Relaxed structures from a DFT study of N on O's site in a stack of amorphous SiO2 between TiN(001) electrodes with 1.7 more O per nm²

They can include metastable forms and reference structures, such as a clean host or a free molecule. Learned potentials proposed many of the starting structures, and made any amorphous part.

A periodic cell (N66O91Si44Ti65, net moment 0.3 μB), relaxed in HSE06:
266
Lattice="10.79 0 0 0 10.79 0 -0.142 -1.2255 29.3194" pbc="T T T"
Ti 6.999 5.783 0.002
Ti 0.322 6.468 0
Ti 6.242 9.741 0.021
N 1.535 0.196 0.142
Ti 3.626 0.556 0.134
N 5.746 1.031 0.149
N 3.228 2.68 0.07
Ti 9.605 3.914 0.117
N 0.773 4.33 0.098
N 4.891 5.153 0.08
N 2.39 6.903 0.063
Ti 4.351 7.327 0.061
N 3.962 9.313 0.07
N 8.253 10.179 0.06
Ti 7.795 1.365 0.154
N 9.931 1.861 0.154
Ti 1.215 2.283 0.227
Ti 2.805 4.728 0.206
N 9.02 6.039 0.186
N 6.594 7.708 0.158
N 10.689 8.519 0.171
Ti 8.654 8.154 0.25
Ti 10.264 10.608 0.277
N 5.328 3.115 2.139
N 9.446 3.942 2.143
Ti 4.955 5.177 2.148
N 6.978 5.595 2.116
N 4.473 7.245 2.131
Ti 1.614 0.124 2.224
N 3.665 0.617 2.152
Ti 5.709 1.042 2.171
N 7.797 1.467 2.172
N 1.178 2.277 2.171
Ti 3.307 2.688 2.173
Ti 0.692 4.399 2.223
N 2.824 4.774 2.155
Ti 9.024 5.97 2.227
N 0.329 6.428 2.162
Ti 2.408 6.912 2.215
Ti 6.507 7.633 2.224
N 8.636 8.093 2.207
N 1.984 8.918 2.198
Ti 4.017 9.33 2.179
N 6.127 9.751 2.156
Ti 8.192 10.198 2.209
N 10.288 10.585 2.221
Ti 9.866 1.913 2.253
Ti 7.381 3.533 2.294
Ti -0.001 8.479 2.256
Ti 3.684 0.638 4.189
Ti 9.5 3.935 4.235
Ti 2.819 4.743 4.216
Ti 6.953 5.634 4.232
N 1.58 0.201 4.297
N 5.717 1.026 4.271
Ti 7.775 1.391 4.322
N 9.882 1.863 4.321
N 3.241 2.683 4.27
Ti 5.254 3.135 4.338
N 7.392 3.536 4.287
N 0.75 4.362 4.309
N 4.891 5.192 4.255
N 9.049 6.015 4.305
Ti 0.34 6.447 4.286
N 2.389 6.863 4.292
Ti 4.45 7.245 4.293
N 6.539 7.685 4.29
Ti 8.626 8.134 4.349
N 10.715 8.49 4.301
N 4.06 9.34 4.292
Ti 6.182 9.721 4.263
N 8.208 10.159 4.311
Ti 10.246 10.544 4.274
Ti 1.219 2.277 4.351
Ti 1.975 8.951 4.409
Ti 9.846 1.884 6.329
Ti 3.207 2.655 6.345
N 10.277 -0.218 6.429
Ti 1.638 0.178 6.39
N 3.665 0.645 6.419
Ti 5.731 1.04 6.385
N 7.79 1.457 6.407
N 1.144 2.275 6.374
N 5.32 3.119 6.379
Ti 7.451 3.568 6.37
Ti 0.651 4.368 6.395
N 2.817 4.768 6.412
Ti 4.954 5.192 6.359
N 6.962 5.604 6.433
Ti 9 5.945 6.37
Ti 2.43 6.878 6.36
N 4.471 7.264 6.419
Ti 6.517 7.644 6.364
N 8.625 8.066 6.397
Ti 10.726 8.48 6.386
N 1.998 8.913 6.448
Ti 4.058 9.386 6.389
N 6.146 9.748 6.406
Ti 8.176 10.16 6.387
N 9.46 3.918 6.454
N 0.325 6.419 6.452
Ti 5.268 3.158 8.331
Ti 7.743 1.405 8.384
Ti 1.287 2.263 8.356
N 3.241 2.734 8.383
N 0.729 4.296 8.399
Ti 2.833 4.749 8.397
Ti 4.465 7.223 8.42
N 6.525 7.67 8.42
Ti 8.617 8.072 8.366
Ti 2.003 8.981 8.428
Ti 10.23 10.412 8.434
N 1.597 0.194 8.465
N 5.739 1.056 8.495
N 7.39 3.547 8.479
N 4.873 5.21 8.498
N 9.021 6.009 8.506
N 2.442 6.837 8.453
N 10.694 8.47 8.531
N 4.062 9.408 8.455
N 8.218 10.155 8.469
Ti 0.369 6.447 8.621
Ti 6.144 9.743 8.575
Ti 3.729 0.732 8.742
Ti 9.367 4.103 8.829
Ti 6.909 5.652 8.754
N 9.812 1.764 8.986
O 0.633 6.05 10.407
O 6.295 9.599 10.407
O 1.141 2.091 10.48
O 10.489 -0.214 10.636
O 3.619 1.423 10.555
Si 10.42 1.457 10.563
O 6.832 5.849 10.574
O 9.329 4.135 10.683
O 2.638 4.086 10.842
O 4.134 8.04 10.866
O 1.748 8.795 10.906
Si 2.582 2.444 11.233
Si 1.52 5.204 11.438
Si 5.409 8.917 11.517
Si 0.642 9.714 11.695
O 8.5 7.553 11.77
Si 2.815 7.875 11.819
O 9.834 2.02 11.949
Si 7.145 6.64 11.935
Si 9.86 3.659 12.143
O 2.436 6.348 12.121
O 0.555 4.301 12.358
O 6.056 7.732 12.371
O 1.361 0.052 12.531
O 4.909 10.068 12.519
O 10.656 8.693 12.613
O 2.479 2.274 12.841
Si 9.33 7.949 13.119
O 7.26 5.68 13.218
O 3.014 8.552 13.266
O 9.076 3.955 13.51
Si 1.993 0.971 13.708
O 9.682 6.524 13.8
Si 4.067 9.67 13.846
Si 8.564 5.368 14.126
O 8.568 8.946 14.129
O 3.259 0.187 14.329
O 0.869 1.213 14.818
O 5.039 9.055 14.942
O 8.235 5.437 15.687
Si 8.736 9.225 15.747
O 10.019 -0.567 15.953
Si 0.421 0.534 16.256
O 7.242 9.697 16.276
O 9.194 7.82 16.371
Si 5.659 9.207 16.441
Si 9.082 6.27 16.83
O 1.86 0.127 16.904
O 10.436 5.458 17.018
O 4.554 -0.617 17.172
O 10.478 1.612 17.177
O 5.679 7.763 17.171
Si 3.044 -0.503 17.855
N 1.961 6.071 18.19
O 2.412 8.855 18.165
O 8.36 6.36 18.261
Si 0.594 5.22 18.368
O 0.567 3.579 18.592
Si 10.536 2.214 18.678
Si 5.566 7.374 18.754
Si 2.51 7.401 18.929
O 6.023 5.819 18.977
O 3.344 0.431 19.172
O 8.99 2.285 19.213
O 4.096 7.399 19.337
O 6.35 8.634 19.485
O 0.523 1.141 19.622
O 6.919 0.557 19.748
O 10.431 5.647 19.677
Si 8.962 6.246 19.764
O 6.65 3.211 19.944
Si 7.689 1.956 20.122
Si 6.463 4.823 20.18
Si 6.398 -0.844 20.449
O 1.838 7.703 20.428
O 9.008 7.708 20.414
O 7.933 5.337 20.639
Si 3.516 0.303 20.785
O 10.184 -0.844 20.933
O 4.887 -0.567 21.044
Si 0.529 0.305 20.996
O 2.491 5.131 20.992
O 2.043 -0.225 21.297
O 5.327 5.028 21.31
Si 9.048 8.917 21.448
O 7.565 9.587 21.548
Si 2.03 6.617 21.573
O 3.724 1.665 21.687
O 8.198 1.756 21.675
Si 3.851 5.187 21.911
O 0.027 1.292 22.19
O 0.743 6.621 22.527
O 3.438 6.678 22.482
Si 9.367 1.664 22.785
O 9.519 8.364 22.907
O 3.708 4.022 23.007
Si 3.721 2.427 23.11
O 9.165 5.802 23.217
O 9.528 3.138 23.434
Si 10.243 6.999 23.381
O 7.124 4.082 23.785
O 5.157 2.15 23.886
Si 8.707 4.437 23.917
O 9.041 0.571 23.984
O 2.371 2.093 23.979
Si 6.135 3.15 24.683
O -0.014 7.201 24.916
O 1.813 9.201 25.093
O 3.911 0.117 25.158
Si 1.459 2.175 25.299
Si 9.713 0.224 25.427
O 0.325 1.039 25.442
O 5.157 4.144 25.53
O 9.089 4.692 25.472
O 0.707 3.568 25.594
O 4.166 8.227 25.583
O 7.118 2.411 25.745
O 6.311 6.586 25.654
Si 3.25 9.523 25.709
Si 0.553 8.424 25.791
O 10.122 9.501 25.865
Si 10.234 4.137 26.435
Si 5.805 5.253 26.473
Si 5.311 7.567 26.479
O 8.66 0.618 26.623
Si 3.735 0.91 26.598
O 2.483 1.931 26.558
Si 7.988 2.058 27.047
O 1.182 7.963 27.229
O 3.253 -0.575 27.276
O 4.967 1.582 27.319
O 9.408 2.945 27.278
O 4.654 6.192 27.291
O 6.876 4.627 27.454
O -0.003 5.189 27.487
O 5.997 8.586 27.46
N 7.405 2.068 28.694
Ti 1.676 7.741 28.992
Ti 5.08 1.851 29.184
